Relaxed structures: amorphous As5Se85Te10

A learned potential made each cell by melting and quenching, and DFT then relaxed it at 0 K.

A cell of the glass, with its volume free (As4Se83Te10), relaxed in r2SCAN+rVV10:
97
Lattice="14.6362 0 0 0 14.6362 0 0 0 14.6362" pbc="T T T"
Se 1.818 11.004 0.068
Se 5.232 12.236 0.108
Se 8.984 2.872 0.218
Se 13.519 0.225 0.38
Se 3.491 5.1 0.385
Se 10.858 11.329 0.405
Se 2.296 14.595 0.462
Se 0.656 1.741 0.686
Se 0.748 7.927 0.668
Se 7.133 8.654 0.749
Se 4.194 1.192 0.934
Se 9.135 7.783 1.534
Se 12.552 3.086 1.621
As 12.694 5.336 1.591
Se 0.446 5.866 1.729
Se 6.222 12.157 2.216
Te 9.426 2.966 2.716
Se 3.666 4.502 2.672
Te 11.274 13.745 2.752
Se 7.124 5.633 3.029
Se 14.312 10.776 2.983
Se 12.252 9.655 3.133
Te 4.81 6.583 3.587
Se 9.474 12.163 3.624
Se 4.772 13.23 3.731
Se 0.893 14.142 3.668
Se 2.057 1.566 3.819
Se 7.081 2.435 3.793
Se 12.019 6.287 3.815
Se 1.204 9.52 4.296
Se 12.058 0.509 4.739
Se 10.8 10.534 4.759
Se 14.079 3.366 4.866
Se 11.86 4.302 4.968
Se 7.108 9.062 5.036
Se 7.491 0.562 5.118
Se 7.997 5.529 5.221
Se 8.978 7.678 5.308
Se 4.333 11.471 5.293
Se 3.713 1.078 5.425
Se 14.084 14.129 5.471
Te 0.957 5.222 5.664
Se 2.093 11.086 5.817
Se 9.02 1.729 6.577
Te 3.982 6.929 6.929
Se 13.394 7.582 6.923
As 10.322 13.058 6.944
Se 13.433 11.216 7.214
Se 6.316 9.399 7.25
Se 2.547 1.303 7.45
Se 11.934 9.337 7.442
Te 3.445 3.915 7.515
Se 7.032 11.597 7.73
Se 8.089 4.475 8.227
Se 1.06 4.787 8.197
Se 9.32 11.247 8.218
Se 9.166 0.121 8.256
As 10.939 5.296 8.295
Se 12.284 12.867 8.387
Se 13.213 6.242 8.852
Se 5.999 1.889 8.993
Se 2.719 7.845 8.973
Se 10.197 7.184 9.622
Se 4.67 0.074 9.684
Te 7.725 6.383 9.705
Se 0.248 2.025 9.775
Se 4.742 3.708 9.777
Se 11.557 3.552 9.853
Se 5.074 9.787 10.305
Te 1.328 10.735 10.533
Se 13.445 10.118 10.641
Te 9.24 2.868 10.78
Se 4.135 7.607 10.794
Se 14.279 0.021 10.86
Se 1.429 3.203 11.438
Se 9.757 11.629 11.441
Se 6.011 13.684 11.366
Se 12.026 0.164 11.506
Se 8.681 9.524 11.522
Se 0.132 6.693 11.821
Se 8.526 4.807 12.05
Se 6.498 10.248 12.066
Se 14.469 4.483 12.588
Te 1.485 12.473 12.602
Se 6.728 0.785 12.784
Se 13.32 9.525 12.881
Se 1.83 7.451 13.238
As 12.239 1.628 13.455
Se 4.877 2.022 13.481
Se 6.244 7.31 13.628
Se 9.311 12.399 13.578
Se 12.948 11.609 13.985
Se 10.01 0.897 14.071
Se 5.714 5.085 14.212
Se 11.509 5.955 14.239
Se 4.013 10.245 14.447
Se 10.904 8.197 14.608

A cell of the glass, with its volume free (As6Se86Te10), relaxed in r2SCAN+rVV10:
102
Lattice="14.8045 0 0 0 14.8045 0 0 0 14.8045" pbc="T T T"
Se 0.848 5.061 0.059
Te 0.07 7.892 0.123
As 6.923 12.552 0.128
Se 7.515 8.936 0.165
Se 3.487 12.626 0.188
Se 12.255 12.948 0.154
Se 8.611 10.953 0.848
Te 12.914 2.537 1.043
Te 1.264 2.234 1.216
Se 7.804 0.602 1.409
Se 3.931 1.588 1.414
Se 3.039 7.341 1.714
Se 0.714 14.474 1.999
Se 6.713 7.812 2.118
Te 14.736 11.436 2.208
Se 6.49 13.633 2.293
Se 13.226 4.652 2.536
Te 10.652 7.495 2.509
Se 3.517 12.757 2.527
Se 9.78 0.579 2.664
Se 4.683 8.739 2.744
Se 13.354 0.015 2.87
Se 6.206 4.45 3.197
Se 2.184 10.96 3.343
Se 1.869 6.447 3.544
Se 9.628 2.771 3.648
Se 10.784 9.637 3.871
Se 0.023 7.864 3.998
As 6.616 2.245 4.146
Se 9.738 5.988 4.329
Se 14.356 3.982 4.441
Te 8.422 10.562 4.359
Se 4.211 4.476 4.52
Se 4.221 2.106 4.788
Se 5.722 12.134 5.201
Se 13.927 14.668 5.215
Se 13.756 12.429 5.787
Se 11.537 6.023 5.898
Se 9.519 2.683 6.007
Se 12.572 3.934 6.034
Se 0.592 8.961 6.006
Se 11.398 12.04 6.024
Te 6.545 14.404 6.173
Se 6.164 7.87 6.334
Se 4.138 9.192 6.341
Se 7.176 2.779 6.457
As 10.715 14.327 6.484
Se 7.92 9.374 6.595
Se 2.97 12.623 7.087
Se 2.07 4.441 7.321
As 4.977 11.238 7.32
Se 8.587 13.742 7.532
Se 0.079 1.488 7.615
Se 0.725 7.421 7.728
Se 4.177 5.312 7.817
Se 2.255 2.026 7.93
Se 12.174 8.988 7.864
Se 13.222 7.028 8.478
Se 11.771 14.444 8.665
As 11.787 2.049 8.813
Se 9.587 4.651 8.925
Se 2.497 13.395 9.248
Se 9.469 2.36 9.492
Se 0.548 10.29 9.474
Te 9.383 10.497 9.481
Se 0.311 12.614 9.667
Se 6.239 12.77 9.749
As 3.685 8.27 9.84
Se 11.954 10.384 9.761
Se 14.594 3.708 9.935
Se 6.246 2.825 9.959
Se 4.678 1.104 10.104
Se 4.183 5.911 10.124
Se 2.664 2.297 10.326
Se 5.841 9.184 10.51
Se 10.134 5.953 10.811
Se 4.706 11.279 10.756
Se 12.967 2.217 10.894
Se 8.273 7.298 11.177
Se 0.128 5.611 11.275
Se 0.603 9.17 11.545
Se 6.976 14.068 11.563
Se 8.666 10.673 11.891
Se 2.907 8.915 12.028
Se 7.205 2.772 12.119
Te 9.301 13.106 12.237
Se 1.889 5.096 12.763
Se 10.688 3.111 13.064
Te 6.794 6.313 13.085
Se 11.92 11.369 13.169
Se 0.494 14.354 13.198
Se 1.112 1.727 13.416
Se 12.72 7.804 13.433
Se 5.411 3.325 13.477
Se 12.899 14.612 13.495
Se 12.677 4.145 13.88
Se 4.744 1.072 14.14
Se 11.239 9.384 14.264
Se 5.132 10.967 14.656
Se 9.125 3.503 14.776
Se 8.66 5.807 14.751
Se 0.494 10.494 14.784

A cell of the glass, with its volume free (As4Se83Te10), relaxed in r2SCAN+rVV10:
97
Lattice="14.6626 0 0 0 14.6626 0 0 0 14.6626" pbc="T T T"
Se 9.31 7.951 0.041
Se 8.453 1.493 0.248
Se 7.086 8.693 0.283
Se 12.885 6.098 0.441
Se 4.753 5.492 0.634
Se 6.169 13.773 0.564
Se 3.969 13.03 0.809
Se 3.938 10.701 1.048
Te 12.476 2.302 1.228
Se 14.004 4.342 1.492
Te 0.408 12.091 1.452
Se 5.756 7.328 1.681
Se 10.615 8.742 1.807
Se 12.546 12.09 1.947
Se 0.957 14.526 1.939
Se 8.503 1.895 2.547
Se 9.135 4.219 2.566
Se 1.998 7.121 2.699
Se 14.52 8.033 2.722
Se 10.897 6.619 2.872
Se 7.003 11.625 3.112
Se 1.911 4.93 3.696
Te 5.626 0.594 3.761
Se 12.357 2.019 3.834
Se 7.424 4.986 3.944
Se 11.115 0.05 4.043
Se 12.505 12.836 4.196
Te 1.618 0.289 4.376
Se 7.4 13.544 4.407
Se 5.677 10.324 4.579
Se 1.261 11.151 4.57
Se 6.807 8.283 4.728
Se 3.907 4.93 4.832
Se 3.792 13.701 4.775
Te 14.069 9.369 4.854
Se 13.235 5.324 5.238
Se 11.706 7.067 5.215
Se 8.416 4.852 6.093
Se 8.73 8.391 6.082
Se 8.877 2.555 6.314
Se 12.35 3.615 6.804
Se 3.362 5.996 6.902
Se 1.708 11.466 6.868
Se 10.477 11.626 7.072
Se 14.367 14.611 7.062
Se 3.283 1.072 7.291
Se 7.007 1.486 7.275
As 0.282 6.952 7.408
Se 2.908 9.561 7.508
Se 8.87 13.199 7.549
Se 14.557 3.276 7.579
Se 6.799 11.97 7.663
Se 12.656 7.652 8.019
Se 5.987 7.776 8.156
As 8.094 8.931 8.408
Se 12.562 14.248 8.351
Se 11.27 1.406 8.644
Te 4.538 4.517 8.599
Se 13.234 9.906 8.637
Se 3.669 13.852 8.705
Se 2.738 2.727 8.855
Se 0.234 5.115 9.022
Se 1.471 8.412 8.977
Se 11.178 10.75 9.232
Te 8.458 5.078 9.432
Se 7.449 1.075 9.555
Se 9.395 7.442 9.777
Te 6.025 12.07 10.068
Se 1.798 13.905 10.112
Se 4.968 8.485 10.163
Se 12.084 4.615 10.323
Se 5.822 2.339 10.758
Se 9.631 13.112 11.112
Se 9.956 4.145 11.255
Se 12.643 6.635 11.411
Se 7.507 10.45 11.403
Se 5.39 6.79 11.713
Se 13.587 12.731 11.859
Se 3.35 5.646 11.972
Te 2.377 10.793 12.138
Te 10.355 0.648 12.158
Se 13.758 1.689 12.35
Se 2.703 14.241 12.275
Se 6.817 3.694 12.42
Se 0.678 8.895 12.449
Se 2.87 1.919 12.46
Se 12.269 10.987 12.661
As 8.335 12.17 12.907
Se 6.505 13.72 12.873
Se 14.123 5.926 13.038
Se 4.313 9.937 13.507
Se 0.905 2.556 13.59
As 13.677 14.338 13.717
Se 13.722 9.644 13.969
Se 2.811 6.273 14.204
Se 6.322 2.383 14.281
Se 11.299 14.267 14.294

A cell of the glass, with its volume free (As6Se86Te10), relaxed in r2SCAN+rVV10:
102
Lattice="14.6614 0 0 0 14.6614 0 0 0 14.6614" pbc="T T T"
As 8.339 0.093 0.271
Se 8.35 2.466 0.625
Te 7.212 10.942 0.618
Se 6.222 14.04 0.563
Se 4.421 1.935 0.65
Se 11.82 3.839 1.054
As 12.778 0.022 1.328
Se 5.714 7.327 1.331
Se 14.132 8.385 1.284
Se 11.8 12.478 1.397
Se 1.181 4.154 1.606
Te 1.531 6.74 1.614
Se 3.558 3.754 1.834
Se 2.813 10.184 1.91
Se 8.748 5.763 2.374
As 7.239 2.625 2.816
As 4.446 11.808 2.77
Se 0.134 14.518 2.75
Se 9.488 14.183 2.87
Se 11.321 1.056 3.01
Se 7.861 10.992 3.094
Se 6.985 7.113 3.261
Se 13.568 9.112 3.379
Se 3.573 0.441 3.556
Te 0.363 11.279 3.737
Se 14.528 1.916 3.807
Se 12.828 5.464 3.823
Se 8.913 3.993 3.875
Se 7.863 0.66 4.11
Se 5.814 10.466 4.23
Se 2.898 8.21 4.449
Se 3.028 12.935 4.378
Se 9.989 8.031 4.463
Te 0.532 6.688 4.687
Se 11.065 11.589 4.66
Se 1.845 4.459 5.09
Se 11.203 6.188 5.332
Se 13.235 11.936 5.517
Se 5.707 3.255 5.654
Te 3.637 1.558 5.952
Se 10.284 9.807 5.974
Se 11.531 3.14 6.093
Te 13.963 0.878 6.232
Se 3.649 9.034 6.468
Se 7.671 12.174 6.576
Se 6.076 13.958 6.613
Se 5.297 7.288 6.67
Se 10.76 14.273 6.785
Se 1.411 14.605 7.04
Se 2.728 5.078 7.167
Se 13.553 3.168 7.369
Se 14.611 9.224 7.397
Te 9.812 1.978 7.528
As 6.803 2.706 7.718
Se 8.249 4.62 7.786
Se 0.757 11.406 7.892
Se 9.324 12.916 8.05
Se 11.327 7.448 8.489
Se 7.802 8.799 8.524
Se 3.764 12.502 8.643
Se 1.719 3.756 8.822
Se 3.377 2.023 8.929
Se 5.839 7.476 8.901
Se 1.219 7.974 8.884
Se 5.552 14.1 8.864
Se 11.515 5.391 9.501
Se 5.245 3.399 9.581
Se 12.232 0.051 9.737
Se 12.228 12.38 10.028
Se 10.985 9.023 10.215
Te 0.029 11.757 10.293
Te 7.652 5.146 10.494
Se 13.796 5.382 10.45
Se 14.386 7.593 10.691
As 8.616 8.907 10.765
Se 3.41 11.899 10.857
Se 8.627 11.324 10.966
Se 9.306 3.342 11.236
Se 7.851 1.47 11.25
Se 3.541 5.916 11.256
Se 5.018 10.253 11.366
Se 13.408 0.423 11.829
Se 2.029 0.557 11.96
Se 4.363 0.341 12.197
Se 6.702 11.607 12.298
Se 9.085 14.617 12.408
Se 12.902 2.574 12.482
Se 5.236 6.941 12.539
Se 1.996 5.104 12.813
Se 5.013 2.453 13.016
Se 6.768 5.276 13.127
Se 11.044 6.584 13.145
Se 12.551 10.099 13.416
Se 1.189 7.141 13.638
Se 11.679 12.215 13.668
Se 11.08 2.246 14.056
Se 0.772 12.321 14.089
Se 1.34 14.613 14.144
Se 12.763 5.429 14.294
Te 10.46 8.744 14.312
Se 2.742 11.06 14.356
Se 7.344 8.397 14.614

A cell of the glass, with its volume free (As4Se84Te10), relaxed in r2SCAN+rVV10:
98
Lattice="14.4861 0 0 0 14.4861 0 0 0 14.4861" pbc="T T T"
Te 5.486 0.559 0.325
Te 1.8 8.815 0.39
Se 9.21 4.935 0.935
Se 10.807 1.899 1.027
Se 11.501 7.753 1.118
Se 0.747 2.581 1.387
Se 4.653 6.463 1.377
Se 9.183 7.231 1.364
Se 7.044 13.227 1.368
Se 0.202 7.215 1.678
Se 8.646 10.464 1.745
Se 5.192 11.794 1.857
Se 1.141 0.331 1.977
Se 3.712 8.508 2.069
Se 13.519 13.807 2.231
Se 12.529 4.626 2.603
As 6.514 9.985 2.85
Se 1.94 11.292 2.806
Se 3.672 4.994 2.941
Se 6.776 3.001 2.996
Se 10.223 1.46 3.299
Se 0.167 3.833 3.287
Se 10.262 11.225 3.284
Se 14.313 10.392 3.365
Se 0.308 8.159 3.847
Se 6.761 6.583 3.93
Se 4.276 0.635 4.156
Te 10.705 3.856 4.178
Se 11.254 9.307 4.223
As 5.538 4.567 4.406
Se 6.569 1.214 4.452
Se 13.168 13.508 4.549
Se 2.074 12.587 4.886
Se 12.68 1.309 5.082
Se 7.151 10.676 5.067
Se 4.328 12.852 5.238
Se 8.344 6.232 5.631
Se 4.894 10.139 5.85
Se 9.685 13.08 6.089
Se 3.159 7.278 6.207
Te 3.288 2.438 6.3
Se 1.598 5.5 6.344
Se 10.585 9.482 6.499
Se 1.891 9.198 6.582
Se 8.863 2.219 6.697
Se 1.618 0.575 7.222
Te 14.024 2.002 7.202
As 12.524 10.706 7.176
Se 11.751 13.063 7.239
Se 8.313 0.001 7.335
Se 7.345 7.276 7.506
Se 12.058 5.124 7.59
Se 5.257 1.671 7.902
Se 2.424 4.212 8.123
Te 5.753 5.538 8.43
Te 5.224 10.312 8.401
Se 13.037 6.974 8.624
Se 0.146 13.047 8.707
As 9.958 2.554 8.842
Se 9.987 4.942 8.788
Se 6.089 12.611 8.875
Se 2.18 11.948 9.036
Se 4.502 14.427 9.241
Te 1.376 9.506 9.324
Se 12.336 10.213 9.531
Se 9.959 10.141 9.6
Se 0.528 6.378 9.821
Se 7.906 2.395 10.14
Se 13.817 0.312 10.338
Se 7.182 4.624 10.413
Te 10.216 13.652 10.622
Se 9.636 8.007 10.674
Se 2.087 2.107 10.873
Se 4.141 3.199 11.228
Se 5.827 7.547 11.327
Se 12.635 3.951 11.364
Se 3.583 6.934 11.727
Se 11.641 7.822 11.841
Se 8.073 13.191 11.83
Se 8.136 10.775 11.87
Se 0.905 10.108 12.042
Se 0.233 6.735 12.154
Se 11.775 12.481 12.391
Se 10.779 3.126 12.506
Se 3.16 10.391 12.608
Se 4.938 13.741 12.595
Se 14.374 4.485 12.85
Se 3.822 4.889 12.846
Te 13.976 14.309 12.779
Se 2.805 12.871 12.875
Se 1.85 1.146 13.025
Se 9.159 4.762 13.039
Se 6.691 8.154 13.439
Se 6.451 10.475 13.619
Se 7.089 2.08 13.796
Se 11.603 9.186 13.776
Se 9.507 0.287 14.429
Se 10.672 12.642 14.457

A cell of the glass, with its volume free (As6Se86Te10), relaxed in r2SCAN+rVV10:
102
Lattice="14.6802 0 0 0 14.6802 0 0 0 14.6802" pbc="T T T"
Te 14.224 6.836 0.362
Te 4.92 3.852 0.525
Se 1.485 5.26 0.678
Se 6.913 5.415 0.943
Se 10.786 13.901 0.904
Se 7.64 11.946 0.951
Se 12.22 1.184 1.284
Se 5.853 10.488 1.31
Se 0.942 13.38 1.35
Se 6.089 1.679 1.532
Se 14.024 3.38 1.62
Se 11.165 7.777 1.692
Se 3.529 8.262 1.729
Se 8.898 8.402 1.658
Se 9.355 2.688 2.089
Se 10.596 5.395 2.088
Se 4.394 11.72 2.698
As 12.852 4.873 2.988
Te 9.052 11.255 3.005
Se 13.411 11.393 3.041
Te 2.945 1.414 3.057
Se 7.304 2.652 3.289
As 10.965 1.401 3.352
Se 0.089 8.057 3.446
As 0.861 10.287 3.492
Se 4.427 7.175 3.636
Se 3.6 3.813 3.696
As 8.256 7.114 3.735
Te 0.295 1.597 3.979
Se 9.002 13.46 4.276
Se 6.287 8.38 4.374
Se 12.085 3.171 4.568
Te 12.225 7.979 4.604
Se 6.63 14.006 4.573
Se 12.178 10.614 4.846
Se 5.528 11.927 4.751
Se 9.488 8.245 5.393
Se 9.256 4.207 5.554
Se 0.153 5.452 5.636
Se 0.211 14.248 5.644
As 2.597 3.666 5.91
Se 0.968 10.704 5.925
Te 4.012 0.055 5.975
Se 7.205 4.784 6.439
Se 2.642 9.275 6.517
Se 9.925 2.075 6.651
Se 3.779 5.61 6.755
Se 4.5 2.347 6.903
Se 11.082 13.453 6.951
Se 14.085 3.764 7.117
Se 13.217 7.917 7.13
Se 7.785 11.15 7.16
Se 7.941 1.228 7.445
Te 1.778 6.946 7.689
Se 0.974 0.121 7.795
Se 12.03 9.759 8.007
Se 5.352 14.065 8.21
Se 8.037 6.081 8.3
Se 5.824 11.798 8.338
Se 6.537 7.702 8.654
Te 9.479 12.323 8.654
Se 10.114 8.6 8.774
Se 13.645 0.669 8.947
Se 12.558 13.289 8.856
Se 7.427 2.615 9.303
Se 0.222 4.181 9.27
Se 11.949 5.407 9.254
Se 2.801 11.203 9.442
Se 2.282 2.937 9.66
Se 0.467 11.132 9.7
Se 3.287 7.687 9.838
Se 11.108 3.401 10.135
Se 4.641 5.848 10.259
Se 10.997 7.286 10.453
Se 0.07 9.113 10.843
Se 3.759 12.471 11.163
Se 8.194 1.56 11.254
Se 3.127 4.326 11.332
Se 8.009 11.013 11.38
Se 6.062 9.668 11.506
Se 4.804 1.498 11.648
Se 6.58 14.555 11.551
Se 10.491 13.94 11.851
As 12.272 2.614 12.125
Se 8.094 5.36 12.106
Se 9.709 9.651 12.311
Se 14.272 3.928 12.433
Se 13.716 6.189 12.546
Se 1.489 0.073 12.636
Se 12.097 12.445 12.628
Se 4.551 10.941 12.778
Se 10.305 5.632 12.917
Se 13.859 9.783 12.894
Se 3.532 1.113 13.521
Se 6.944 6.671 13.648
Se 10.886 3.585 13.847
Se 10.742 10.979 13.917
Se 9.327 14.524 13.95
Se 0.141 0.433 14.408
Te 3.427 6.693 14.401
Se 0.815 9.785 14.611
Se 2.003 11.878 14.629
